Relaxed structures from a DFT study of As substituting for Si at the coincidence interface of B20 CoSi(001) with O-terminated α-quartz SiO2(0001)

They can include metastable forms and reference structures, such as a clean host or a free molecule. Learned potentials proposed many of the starting structures, and made any amorphous part.

A periodic cell (AsCo81O84Si115), relaxed in r2SCAN with the first 53 atoms held:
281
Lattice="8.7644 0 0 -4.3822 17.5288 0 0.4487 0.4788 22.386" pbc="T T T"
Si 4.961 2.106 0.055
Si 5.24 7.024 0.192
Co 1.742 8.999 0.379
Si 0.798 11.449 0.407
Si 0.875 2.585 0.453
Si -3.545 15.672 0.505
Si 0.904 15.664 0.513
Co 1.72 0.313 0.612
Co 6.08 4.742 0.554
Co 1.71 4.808 0.555
Si 0.775 6.864 0.585
Co 6.117 9.206 0.722
Co 1.696 13.531 0.729
Co 6.09 0.322 0.773
Co -2.66 13.545 0.801
Si -0.496 4.602 1.247
Si 8.269 0.207 1.279
Si -0.508 8.976 1.32
Si 3.877 13.313 1.329
Si 3.868 0.141 1.441
Co 3.057 2.437 1.383
Si 3.843 4.599 1.356
Co -1.408 6.84 1.446
Co 3.075 6.915 1.446
Si 3.875 9.056 1.356
Co -1.292 11.284 1.366
Si -0.504 13.457 1.439
Co 7.423 2.461 1.516
Co 2.893 11.208 1.535
Co -1.381 15.606 1.588
Co 3.031 15.618 1.562
Si 5.923 9.866 20.24
Si 1.779 1.91 20.289
Si 1.935 6.838 20.293
Si 1.665 12.05 20.29
Si -2.712 14.77 20.303
Si 1.408 17.558 20.334
Si 5.902 5.007 20.362
O 5.599 11.293 20.96
O 2.257 5.487 21.055
O 2.32 0.68 21.152
O 5.605 1.396 21.216
O 0.958 2.953 21.24
O -2.026 13.551 21.185
O 5.63 6.295 21.336
O 5.339 15.816 21.296
O 1.158 16.252 21.252
O 1.503 8 21.426
O 6.083 8.739 21.401
O 1.635 10.843 21.438
O 1.351 13.187 21.415
O 6.093 3.86 21.544
Si -2.283 12.115 22.076
Co 0.836 1.565 2.686
Co 5.191 1.589 2.736
Si 1.706 3.797 2.689
Si 6.035 3.791 2.653
Co 0.837 5.942 2.71
Co 5.182 5.952 2.684
Si 1.686 8.198 2.693
Si 6.036 8.171 2.727
Co 0.753 10.285 2.695
Co 5.192 10.338 2.79
Si -2.737 12.512 2.776
Si 1.657 12.564 2.792
Co 0.803 14.724 2.841
Co 5.151 14.71 2.783
Si -2.723 16.943 2.784
Si 1.686 16.94 2.813
Si -1.332 5.948 3.524
Si 3.063 5.973 3.541
Si -1.359 10.353 3.541
Si 3.051 1.585 3.558
Si 7.442 1.587 3.569
Co -0.406 3.723 3.596
Co 3.934 3.711 3.602
Co -0.447 8.094 3.618
Co 3.935 8.116 3.635
Si 3.036 10.352 3.586
Si -1.352 14.732 3.645
Si 3.038 14.731 3.634
Co -0.462 12.48 3.672
Co 3.907 12.479 3.685
Co -0.451 16.872 3.701
Co 3.943 16.883 3.676
Co 1.739 0.271 4.938
Co 6.134 0.259 4.946
Si 5.26 2.395 4.94
Co 1.755 4.629 4.872
Co 6.131 4.622 4.857
Si 0.878 6.774 4.925
Si 5.252 6.76 4.914
Co 1.721 9.026 4.889
Co 6.096 9.019 4.894
Co -2.663 13.408 4.944
Si 0.873 2.395 4.951
Si 0.848 11.16 4.964
Si 5.233 11.171 4.985
Co 1.725 13.399 4.969
Si -3.538 15.559 5.014
Si 0.863 15.56 5.036
Si -0.497 4.589 5.725
Si 3.888 4.572 5.732
Si -0.535 8.976 5.742
Si 3.859 0.209 5.84
Si 8.247 0.203 5.827
Co 3.018 2.422 5.832
Co 7.4 2.448 5.804
Co -1.375 6.818 5.768
Co 3.011 6.822 5.798
Si 3.857 8.971 5.764
Co -1.391 11.22 5.833
Si -0.515 13.364 5.813
Si 3.857 13.352 5.823
Co 2.956 11.222 5.852
Co -1.392 15.631 5.868
Co 2.993 15.611 5.881
Co 5.209 5.891 7.049
Co 0.776 1.53 7.103
Co 5.21 1.512 7.068
Si 1.7 3.73 7.115
Co 0.841 5.897 7.064
Si 1.689 8.121 7.148
Si 6.045 8.133 7.084
Co 0.798 10.237 7.073
Co 5.153 10.285 7.096
Co 0.816 14.678 7.142
Co 5.149 14.703 7.15
Si 6.098 3.715 7.169
Si -2.736 12.537 7.197
Si -2.718 16.921 7.225
Si 1.679 16.947 7.294
Si 1.636 12.475 7.37
Co 3.954 3.729 7.914
Co -0.409 3.76 7.946
Si 3.061 5.931 7.92
Si -1.29 5.973 7.904
Si 2.986 10.278 7.925
Si -1.37 14.664 7.879
Si 7.403 1.524 7.994
Co -0.461 8.091 7.965
Co 3.9 8.062 8.026
Si -1.283 10.407 7.987
Co 3.896 12.47 8.013
Co -0.559 12.558 8.033
Si 2.952 14.651 7.954
Si 3.166 1.587 8.069
Co 3.895 16.889 8.111
Co -0.446 16.855 8.174
Co 6.093 9.031 9.149
Co 1.696 0.368 9.231
Co 6.192 4.711 9.194
Co 1.733 4.628 9.253
Si 5.3 6.771 9.307
Co -2.749 13.369 9.346
Si 0.865 6.767 9.392
Co 1.784 8.918 9.394
Si 5.225 11.12 9.443
Co 1.694 15.963 9.409
Si 0.803 2.434 9.511
Co 0.673 11.106 9.471
Co 5.47 0.832 9.591
Co 1.892 13.322 9.609
Si -2.684 15.695 9.729
Co 3.957 14.993 9.834
Co 7.225 2.649 9.866
Si 4.059 4.653 9.918
Co -0.501 14.813 9.895
Co 2.929 11.092 9.97
Co 3.105 2.505 10.102
Co -1.304 6.932 10.114
Si 3.999 9.02 10.135
As -0.555 9.133 10.073
Si -0.473 4.694 10.163
Co 3.004 6.665 10.208
Si 3.17 17.511 10.21
Si -0.834 12.599 10.392
Si -0.853 17.638 10.477
Si 4.063 12.917 10.608
Si 1.688 14.757 11.275
Si 5.695 2.107 11.383
Si 1.931 5.095 11.404
Si 1.724 10.13 11.516
O 4.056 8.041 11.555
O 3.818 17.674 11.733
O 0.244 4.931 11.881
O 4.266 2.713 12.002
O 7.125 6.731 11.97
O -1.18 12.19 11.967
O 0.176 15.005 11.971
O -1.111 17.209 12.076
O 4.294 12.781 12.24
O 0.342 10.115 12.4
O 2.551 14.732 12.668
O 6.535 1.872 12.787
O 2.564 4.516 12.785
O 2.686 9.791 12.81
Si -0.662 5.952 12.923
Si -0.459 16.078 13.041
Si 7.885 0.998 13.085
Si 3.705 8.578 13.075
Si -0.508 11.277 13.123
Si 3.67 3.47 13.329
Si 3.659 13.766 13.35
O 0.366 1.931 13.555
O 0.474 6.841 13.652
O 5.002 9.162 13.791
O 0.648 16.81 13.94
O 7.394 4.971 13.99
O 3.025 7.415 13.964
O 0.473 12.224 13.985
O 4.8 14.706 13.953
O -1.446 15.257 14.011
O 4.818 4.277 14.088
O -1.531 10.487 14.068
O 2.925 2.371 14.227
O 3.155 17.534 14.311
O 2.995 12.871 14.509
Si 1.64 7.072 14.746
Si 1.435 2.044 14.782
Si 6.1 9.664 14.848
Si 6.158 4.575 14.945
Si -2.665 14.664 14.89
Si 1.786 17.091 15.047
Si 1.621 12.299 15.118
O -2.403 13.161 15.447
O 1.489 0.618 15.508
O 1.846 5.736 15.614
O 6.653 8.343 15.605
O 6.547 3.239 15.749
O 1.223 8.299 15.705
O 1.938 10.841 15.714
O 1.059 3.218 15.827
O 2.101 15.73 15.848
O 5.852 5.812 15.936
O 5.488 10.688 15.941
O 5.66 0.745 16.03
O -2.953 15.581 16.173
O 1.093 13.302 16.269
Si 1.432 4.562 16.648
Si 1.481 9.596 16.624
Si 5.866 12.12 16.597
Si 6.132 7.226 16.661
Si -3.014 17.092 16.716
Si 6.011 2.129 16.801
Si 1.505 14.712 16.95
O 4.738 7.711 17.321
O 4.513 12.633 17.315
O 0.108 9.995 17.373
O 4.695 2.701 17.528
O 0.104 4.966 17.473
O 4.346 17.26 17.498
O 2.696 4.384 17.635
O 0.18 15.367 17.577
O 2.643 9.294 17.696
O -1.693 11.928 17.675
O -1.717 17.289 17.652
O 7.269 7.046 17.793
O 7.192 1.873 17.865
O 2.65 14.414 18.052
Si 3.82 8.465 18.413
Si -0.637 10.957 18.428
Si 3.779 3.581 18.527
Si 3.784 13.377 18.549
Si -0.679 16.388 18.494
Si 8.163 0.799 18.585
Si -0.533 5.986 18.553
O 0.699 1.546 19.137
O 0.33 17.465 19.143
O 4.728 9.52 19.236
O 0.452 11.843 19.241
O 4.743 4.635 19.324
O 0.65 6.779 19.292
O 4.923 14.171 19.342
O 3.192 7.402 19.438
O -1.437 10.002 19.462
O 3.045 12.271 19.494
O -1.506 15.449 19.502
O 3.041 2.639 19.576
O 7.308 5.166 19.603
O 2.909 17.569 19.717

A periodic cell (AsCo81O84Si115), relaxed in r2SCAN with the first 53 atoms held:
281
Lattice="8.7644 0 0 -4.3822 17.5288 0 0.4487 0.4788 22.386" pbc="T T T"
Si 4.961 2.106 0.055
Si 5.24 7.024 0.192
Co 1.742 8.999 0.379
Si 0.798 11.449 0.407
Si 0.875 2.585 0.453
Si -3.545 15.672 0.505
Si 0.904 15.664 0.513
Co 1.72 0.313 0.612
Co 6.08 4.742 0.554
Co 1.71 4.808 0.555
Si 0.775 6.864 0.585
Co 6.117 9.206 0.722
Co 1.696 13.531 0.729
Co 6.09 0.322 0.773
Co -2.66 13.545 0.801
Si -0.496 4.602 1.247
Si 8.269 0.207 1.279
Si -0.508 8.976 1.32
Si 3.877 13.313 1.329
Si 3.868 0.141 1.441
Co 3.057 2.437 1.383
Si 3.843 4.599 1.356
Co -1.408 6.84 1.446
Co 3.075 6.915 1.446
Si 3.875 9.056 1.356
Co -1.292 11.284 1.366
Si -0.504 13.457 1.439
Co 7.423 2.461 1.516
Co 2.893 11.208 1.535
Co -1.381 15.606 1.588
Co 3.031 15.618 1.562
Si 5.923 9.866 20.24
Si 1.779 1.91 20.289
Si 1.935 6.838 20.293
Si 1.665 12.05 20.29
Si -2.712 14.77 20.303
Si 1.408 17.558 20.334
Si 5.902 5.007 20.362
O 5.599 11.293 20.96
O 2.257 5.487 21.055
O 2.32 0.68 21.152
O 5.605 1.396 21.216
O 0.958 2.953 21.24
O -2.026 13.551 21.185
O 5.63 6.295 21.336
O 5.339 15.816 21.296
O 1.158 16.252 21.252
O 1.503 8 21.426
O 6.083 8.739 21.401
O 1.635 10.843 21.438
O 1.351 13.187 21.415
O 6.093 3.86 21.544
Si -2.283 12.115 22.076
Co 0.838 1.565 2.684
Co 5.192 1.589 2.734
Si 1.707 3.797 2.688
Si 6.035 3.793 2.652
Co 0.838 5.942 2.708
Co 5.183 5.954 2.683
Si 1.688 8.199 2.692
Si 6.039 8.173 2.73
Co 0.755 10.285 2.696
Co 5.196 10.338 2.794
Si -2.735 12.513 2.781
Si 1.661 12.565 2.795
Co 0.806 14.723 2.843
Co 5.154 14.709 2.784
Si -2.721 16.942 2.784
Si 1.687 16.939 2.812
Si -1.331 5.948 3.523
Si 3.065 5.975 3.54
Si -1.357 10.355 3.546
Si 3.053 1.586 3.557
Si 7.445 1.587 3.566
Co -0.404 3.724 3.593
Co 3.935 3.712 3.601
Co -0.444 8.094 3.617
Co 3.939 8.117 3.64
Si 3.044 10.355 3.588
Si -1.35 14.731 3.649
Si 3.042 14.729 3.636
Co -0.46 12.481 3.675
Co 3.913 12.479 3.694
Co -0.449 16.87 3.701
Co 3.946 16.881 3.676
Co 1.742 0.272 4.935
Co 6.139 0.261 4.941
Si 0.877 2.397 4.947
Si 5.261 2.396 4.935
Co 1.758 4.629 4.871
Co 6.13 4.624 4.855
Si 0.881 6.772 4.923
Si 5.254 6.761 4.918
Co 1.737 9.027 4.886
Co 6.096 9.021 4.901
Si 0.857 11.162 4.963
Si 5.238 11.171 5.004
Co -2.658 13.408 4.953
Co 1.734 13.397 4.976
Si -3.532 15.557 5.017
Si 0.864 15.558 5.037
Si -0.497 4.587 5.723
Si 3.891 4.573 5.732
Si -0.531 8.97 5.734
Si 3.862 0.21 5.835
Si 8.252 0.204 5.822
Co 3.021 2.423 5.83
Co 7.403 2.45 5.799
Co -1.379 6.811 5.765
Co 3.019 6.819 5.795
Si 3.87 8.976 5.779
Co -1.387 11.211 5.839
Si 3.864 13.349 5.844
Si -0.514 13.358 5.823
Co 2.97 11.224 5.864
Co -1.388 15.626 5.877
Co 2.994 15.611 5.879
Co 0.818 10.225 7.05
Co 0.778 1.533 7.097
Co 5.218 1.515 7.061
Si 1.7 3.727 7.115
Co 0.841 5.888 7.058
Co 5.212 5.894 7.057
Si 1.701 8.111 7.13
Si 6.058 8.141 7.101
Co 5.162 10.29 7.128
Co 0.821 14.679 7.143
Co 5.155 14.71 7.147
Si 6.098 3.72 7.161
Si -2.72 12.551 7.217
Si -2.712 16.926 7.219
Si 1.694 16.952 7.284
Si 1.654 12.48 7.362
Co 3.956 3.73 7.912
Co -0.411 3.753 7.949
Si 3.059 5.926 7.923
Si -1.289 5.969 7.912
Co -0.444 8.066 7.92
Si 2.975 10.277 7.939
Si -1.348 14.675 7.914
Si 7.403 1.531 7.982
Co 3.907 8.053 8.039
Si -1.225 10.382 8.001
Co -0.548 12.545 8.029
Si 2.953 14.66 7.955
Si 3.18 1.588 8.07
Co 3.915 12.471 8.067
Co -0.429 16.87 8.14
Co 3.903 16.901 8.106
Co 1.699 0.381 9.221
Co 6.187 4.697 9.195
Co 6.144 9.023 9.181
Co 1.725 4.624 9.252
Si 5.324 6.775 9.321
Si 0.843 6.771 9.405
Co 1.769 8.874 9.388
Co 0.715 11.073 9.423
Co -2.682 13.444 9.371
Co 1.704 16.015 9.421
Si 0.801 2.434 9.514
Co 5.426 0.853 9.589
Co 1.805 13.345 9.62
As 5.319 11.137 9.697
Co 3.945 15.017 9.834
Si -2.713 15.73 9.768
Co 7.221 2.63 9.869
Si 4.057 4.649 9.918
Co -0.512 15.021 9.949
Si -0.478 9.083 9.965
Co 2.955 11.046 9.998
Co 3.108 2.506 10.099
Co -1.3 6.967 10.12
Si 3.97 8.951 10.14
Si -0.485 4.707 10.159
Co 2.997 6.649 10.209
Si 3.175 17.583 10.194
Si -0.615 12.725 10.362
Si -0.869 17.57 10.488
Si 3.933 12.988 10.597
Si 1.672 14.797 11.288
Si 5.673 2.106 11.387
Si 1.918 5.078 11.403
Si 1.582 9.982 11.401
O 4.044 8.031 11.587
O 3.811 17.692 11.73
O 0.23 4.933 11.88
O -1.083 12.269 11.901
O 4.248 2.711 12.009
O 7.151 6.787 11.979
O 0.167 15.055 12.004
O -1.134 17.256 12.12
O 0.129 9.988 12.209
O 4.22 12.776 12.21
O 2.536 14.757 12.684
O 6.523 1.879 12.787
O 2.546 4.512 12.79
O 2.476 9.689 12.762
Si -0.666 5.963 12.925
Si -0.546 11.228 13.023
Si 7.876 1.008 13.085
Si 3.612 8.589 13.077
Si -0.477 16.123 13.076
Si 3.654 3.468 13.335
Si 3.637 13.769 13.345
O 0.354 1.942 13.562
O 0.472 6.827 13.676
O 4.846 9.288 13.803
O 0.53 12.031 13.917
O 4.814 14.676 13.928
O 7.37 4.975 13.969
O 3.02 7.399 13.99
O -1.639 10.52 13.956
O -1.449 15.287 14.046
O 0.633 16.853 13.969
O 4.802 4.276 14.092
O 2.914 2.372 14.238
O 3.153 17.538 14.309
O 2.987 12.863 14.502
Si 1.424 2.044 14.789
Si 1.634 7.061 14.769
Si 6.034 9.697 14.802
Si 6.146 4.578 14.94
Si -2.674 14.668 14.896
Si 1.619 12.251 15.087
Si 1.792 17.098 15.06
O 1.483 0.614 15.507
O 6.587 8.346 15.516
O -2.387 13.173 15.46
O 1.847 5.73 15.638
O 6.544 3.245 15.748
O 1.216 8.299 15.715
O 1.048 3.212 15.841
O 1.983 10.838 15.76
O 2.098 15.719 15.835
O 5.845 5.816 15.929
O 5.516 10.701 15.956
O 5.687 0.744 16.062
O 1.035 13.299 16.176
O -3.008 15.579 16.172
Si 6.128 7.245 16.624
Si 1.484 9.589 16.642
Si 5.882 12.133 16.61
Si 1.423 4.554 16.663
Si -3.031 17.091 16.717
Si 6.017 2.142 16.812
Si 1.477 14.681 16.907
O 4.747 7.722 17.32
O 4.525 12.633 17.324
O 0.1 10.001 17.365
O 4.691 2.707 17.525
O 0.092 4.966 17.477
O 4.329 17.278 17.495
O 0.165 15.347 17.552
O -1.726 17.269 17.646
O 2.682 4.376 17.655
O 7.295 7.079 17.733
O 2.627 9.271 17.725
O -1.684 11.947 17.692
O 7.193 1.906 17.887
O 2.615 14.358 18.011
Si 3.825 8.455 18.422
Si -0.636 10.958 18.431
Si 3.777 3.578 18.534
Si -0.538 6.014 18.534
Si 3.779 13.373 18.547
Si -0.678 16.373 18.482
Si 8.159 0.815 18.589
O 0.705 1.549 19.133
O 0.337 17.445 19.134
O 4.727 9.519 19.24
O 0.459 11.841 19.238
O 4.741 4.63 19.33
O 0.652 6.791 19.283
O 4.903 14.191 19.343
O 3.206 7.386 19.446
O -1.437 10.001 19.462
O 3.05 12.269 19.504
O -1.502 15.438 19.499
O 3.049 2.63 19.584
O 7.291 5.207 19.583
O 2.91 17.578 19.72

A periodic cell (AsCo81O84Si115), relaxed in r2SCAN with the first 53 atoms held:
281
Lattice="8.7644 0 0 -4.3822 17.5288 0 0.4487 0.4788 22.386" pbc="T T T"
Si 4.961 2.106 0.055
Si 5.24 7.024 0.192
Co 1.742 8.999 0.379
Si 0.798 11.449 0.407
Si 0.875 2.585 0.453
Si -3.545 15.672 0.505
Si 0.904 15.664 0.513
Co 1.72 0.313 0.612
Co 6.08 4.742 0.554
Co 1.71 4.808 0.555
Si 0.775 6.864 0.585
Co 6.117 9.206 0.722
Co 1.696 13.531 0.729
Co 6.09 0.322 0.773
Co -2.66 13.545 0.801
Si -0.496 4.602 1.247
Si 8.269 0.207 1.279
Si -0.508 8.976 1.32
Si 3.877 13.313 1.329
Si 3.868 0.141 1.441
Co 3.057 2.437 1.383
Si 3.843 4.599 1.356
Co -1.408 6.84 1.446
Co 3.075 6.915 1.446
Si 3.875 9.056 1.356
Co -1.292 11.284 1.366
Si -0.504 13.457 1.439
Co 7.423 2.461 1.516
Co 2.893 11.208 1.535
Co -1.381 15.606 1.588
Co 3.031 15.618 1.562
Si 5.923 9.866 20.24
Si 1.779 1.91 20.289
Si 1.935 6.838 20.293
Si 1.665 12.05 20.29
Si -2.712 14.77 20.303
Si 1.408 17.558 20.334
Si 5.902 5.007 20.362
O 5.599 11.293 20.96
O 2.257 5.487 21.055
O 2.32 0.68 21.152
O 5.605 1.396 21.216
O 0.958 2.953 21.24
O -2.026 13.551 21.185
O 5.63 6.295 21.336
O 5.339 15.816 21.296
O 1.158 16.252 21.252
O 1.503 8 21.426
O 6.083 8.739 21.401
O 1.635 10.843 21.438
O 1.351 13.187 21.415
O 6.093 3.86 21.544
Si -2.283 12.115 22.076
Si 6.03 3.792 2.65
Co 0.833 1.567 2.684
Co 5.185 1.59 2.732
Si 1.701 3.799 2.689
Co 0.833 5.943 2.709
Co 5.177 5.954 2.684
Si 1.684 8.197 2.693
Si 6.036 8.171 2.727
Co 0.754 10.284 2.696
Co 5.194 10.337 2.791
Si -2.736 12.51 2.775
Si 1.659 12.563 2.792
Co 0.803 14.723 2.839
Co 5.152 14.709 2.781
Si -2.725 16.943 2.78
Si 1.684 16.939 2.809
Si -1.336 5.949 3.524
Si 3.055 5.975 3.542
Si -1.357 10.352 3.544
Si 3.044 1.588 3.556
Si 7.438 1.588 3.565
Co -0.413 3.725 3.595
Co 3.925 3.715 3.6
Co -0.448 8.094 3.618
Co 3.933 8.117 3.635
Si 3.039 10.351 3.586
Si -1.352 14.729 3.641
Si 3.039 14.728 3.63
Co -0.46 12.476 3.671
Co 3.912 12.476 3.685
Co -0.454 16.873 3.695
Co 3.941 16.884 3.671
Co 6.117 4.626 4.848
Co 1.73 0.275 4.932
Co 6.126 0.262 4.936
Si 5.243 2.395 4.929
Co 1.739 4.633 4.875
Si 0.866 6.772 4.932
Si 5.245 6.765 4.913
Co 1.725 9.025 4.889
Co 6.099 9.018 4.896
Co -2.66 13.404 4.942
Si 0.864 2.401 4.951
Si 0.852 11.158 4.966
Si 5.24 11.166 4.991
Co 1.729 13.396 4.968
Si -3.539 15.556 5.005
Si 0.862 15.559 5.027
Si -0.51 4.59 5.732
Si 3.867 4.578 5.729
Si -0.535 8.972 5.746
Si 3.845 0.209 5.827
Si 8.239 0.209 5.816
Co 2.994 2.433 5.835
Co 7.388 2.453 5.794
Co -1.385 6.81 5.765
Co 2.999 6.826 5.798
Si 3.863 8.97 5.769
Co -1.383 11.214 5.847
Si 3.863 13.349 5.819
Si -0.51 13.36 5.807
Co 2.967 11.218 5.851
Co -1.395 15.628 5.856
Co 2.992 15.609 5.869
Co 5.18 1.51 7.049
Co 5.176 5.91 7.036
Co 0.77 1.533 7.099
Si 6.054 3.722 7.12
Co 0.825 5.894 7.08
Si 1.689 8.121 7.141
Si 6.053 8.133 7.096
Co 0.808 10.237 7.072
Co 5.167 10.277 7.113
Co 0.822 14.679 7.132
Co 5.151 14.701 7.142
Si 1.679 3.745 7.152
Si -2.725 12.53 7.192
Si -2.729 16.915 7.21
Si 1.666 16.945 7.273
Si 1.65 12.48 7.354
Co 3.922 3.733 7.907
Si 3.03 5.939 7.935
Si 7.45 5.965 7.915
Co -0.46 8.064 7.938
Si 2.997 10.287 7.927
Si -1.365 14.662 7.861
Si 2.962 14.66 7.941
Si 7.362 1.537 7.961
Si 3.144 1.577 8.049
Co -0.446 3.73 7.965
Co 3.907 8.073 8.033
Si -1.247 10.407 8.034
Co 3.911 12.474 8.007
Co -0.54 12.573 8.029
Co 3.879 16.906 8.074
Co -0.454 16.837 8.164
Co 6.108 4.678 9.126
Co 1.698 0.33 9.222
Co 6.144 9.031 9.175
Si 5.311 6.778 9.321
Co -2.733 13.364 9.331
Co 1.702 4.661 9.355
Si 0.851 6.824 9.41
Co 1.767 8.931 9.381
Si 5.249 11.111 9.442
Co 1.715 15.966 9.4
Si 0.856 2.403 9.484
Co 0.681 11.109 9.461
Co 5.496 0.781 9.552
Co 1.919 13.347 9.584
Si -2.625 15.672 9.74
Co 3.998 15.031 9.805
Co 7.265 2.516 9.905
Si 4 4.67 9.914
Co -0.471 14.75 9.875
Si -0.5 9.094 9.985
Co 2.946 11.089 9.956
Co 3.126 2.476 10.076
Si 4.019 9.041 10.145
As -0.609 4.586 10.213
Co 3.017 6.732 10.174
Co -1.301 6.963 10.182
Si 3.241 17.506 10.209
Si -0.835 12.555 10.388
Si -0.834 17.626 10.452
Si 4.074 12.944 10.554
Si 1.686 14.767 11.257
Si 5.714 1.978 11.386
Si 1.518 10.072 11.386
Si 1.985 5.302 11.549
O 4.014 8.118 11.594
O 3.863 17.607 11.752
O 4.307 2.611 11.984
O 7.186 6.871 12.033
O -1.201 12.17 11.961
O 0.184 14.979 11.981
O -1.079 17.195 12.051
O 0.095 9.928 12.244
O 4.286 12.776 12.185
O 0.655 5.464 12.453
O 2.58 14.757 12.627
O 2.925 4.622 12.674
O 2.499 9.88 12.703
O 6.521 1.745 12.8
Si -0.459 16.064 13.037
Si 7.898 0.924 13.1
Si -0.654 6.179 13.113
Si 3.477 8.646 13.064
Si -0.645 11.128 13.07
Si 3.757 3.419 13.304
Si 3.634 13.735 13.31
O 0.324 1.916 13.572
O 2.673 7.452 13.792
O -1.782 10.397 13.915
O 7.361 5.013 13.968
O 4.665 9.179 13.979
O 0.393 11.927 14.012
O 4.769 14.626 13.986
O -1.483 15.252 13.975
O 0.634 16.788 13.962
O 2.859 2.394 14.14
O 4.903 4.082 14.175
O 0.029 7.206 14.174
O 3.178 17.455 14.322
O 2.889 12.812 14.389
Si 1.414 2.051 14.774
Si 1.481 7.144 14.862
Si 5.926 9.647 14.86
Si -2.674 14.651 14.889
Si 6.209 4.557 14.985
Si 1.566 12.226 15.082
Si 1.787 17.082 15.056
O 1.507 0.624 15.501
O 1.789 5.71 15.534
O -2.369 13.164 15.469
O 6.528 8.343 15.595
O 1.059 3.201 15.849
O 6.676 3.271 15.838
O 2.008 10.854 15.796
O 2.082 15.729 15.874
O 5.692 0.782 15.999
O 5.805 5.794 15.951
O 1.449 8.274 15.993
O 5.481 10.714 15.985
O 1.029 13.304 16.166
O -2.962 15.59 16.154
Si 1.419 4.574 16.627
Si 5.866 12.145 16.623
Si 6.062 7.22 16.664
Si -3.016 17.099 16.707
Si 6.037 2.147 16.814
Si 1.535 9.664 16.765
Si 1.458 14.676 16.922
O 4.654 7.716 17.308
O 4.503 12.675 17.306
O 0.093 10.054 17.374
O 4.693 2.727 17.493
O 0.098 5.005 17.457
O 4.342 17.267 17.489
O 2.691 4.416 17.616
O 0.137 15.334 17.557
O -1.722 11.962 17.73
O -1.723 17.283 17.653
O 7.217 7.058 17.792
O 7.155 1.847 17.929
O 2.632 9.452 17.918
O 2.583 14.355 18.039
Si 3.803 8.482 18.446
Si 3.771 3.595 18.503
Si -0.55 6.012 18.543
Si -0.653 10.987 18.453
Si -0.683 16.377 18.486
Si 8.16 0.779 18.604
Si 3.766 13.383 18.554
O 0.694 1.529 19.149
O 0.344 17.444 19.129
O 4.77 9.502 19.227
O 0.45 11.874 19.245
O 4.74 4.629 19.326
O 0.641 6.793 19.293
O 4.899 14.195 19.345
O 3.026 2.642 19.545
O 3.2 7.392 19.454
O -1.42 10.015 19.491
O 3.055 12.268 19.511
O -1.504 15.448 19.509
O 7.304 5.178 19.598
O 2.919 17.539 19.74
